Relaxed crystal structures

YF3 (P-3c1), relaxed in r2SCAN+rVV10:
{"group": "P-3c1", "cell": {"a": 6.738, "c": 6.928}, "sites": [["Y", "6f", 0.3455, 0, 0.25], ["F", "2a", 0, 0, 0.25], ["F", "4d", "1/3", "2/3", 0.1813], ["F", "12g", 0.0665, 0.3737, 0.9209]]}

YCrB4 (Pbam), relaxed in r2SCAN+rVV10:
{"group": "Pbam", "cell": {"a": 5.935, "b": 11.476, "c": 3.449}, "sites": [["Y", "4g", 0.1239, 0.1513, 0], ["Cr", "4g", 0.1262, 0.4173, 0], ["B", "4h", 0.0251, 0.6911, 0.5], ["B", "4h", 0.1131, 0.5465, 0.5], ["B", "4h", 0.1376, 0.9678, 0.5], ["B", "4h", 0.2179, 0.8155, 0.5]]}

YCrB4 (Pbam), relaxed in PBEsol:
{"group": "Pbam", "cell": {"a": 5.899, "b": 11.401, "c": 3.399}, "sites": [["Y", "4g", 0.1246, 0.1507, 0], ["Cr", "4g", 0.1231, 0.4198, 0], ["B", "4h", 0.0247, 0.6915, 0.5], ["B", "4h", 0.1131, 0.5467, 0.5], ["B", "4h", 0.1374, 0.9673, 0.5], ["B", "4h", 0.2192, 0.8159, 0.5]]}

LiYF4 (I41/a), relaxed in r2SCAN+rVV10:
{"group": "I4_1/a", "origin": 2, "cell": {"a": 5.132, "c": 10.704}, "sites": [["Li", "4a", 0, 0.25, 0.125], ["Y", "4b", 0, 0.25, 0.625], ["F", "16f", 0.1635, 0.0292, 0.7938]]}

SrYF5 (C2/c), relaxed in r2SCAN+rVV10:
{"group": "C2/c", "cell": {"a": 4.273, "b": 15.584, "c": 5.631, "beta": 93.01}, "sites": [["Sr", "4e", 0, 0.1765, 0.25], ["Y", "4e", 0, 0.4235, 0.25], ["F", "4e", 0, 0.8743, 0.25], ["F", "8f", 0.0083, 0.3103, -0.0008], ["F", "8f", 0.2375, 0.4619, 0.603]]}

BaY2F8 (C2/m), relaxed in r2SCAN+rVV10:
{"group": "C2/m", "cell": {"a": 6.949, "b": 10.449, "c": 4.246, "beta": 100.1}, "sites": [["Ba", "2a", 0, 0, 0], ["Y", "4h", 0, 0.3239, 0.5], ["F", "4g", 0, 0.258, 0], ["F", "4i", 0.391, 0, 0.2187], ["F", "8j", 0.1875, 0.1391, 0.5642]]}
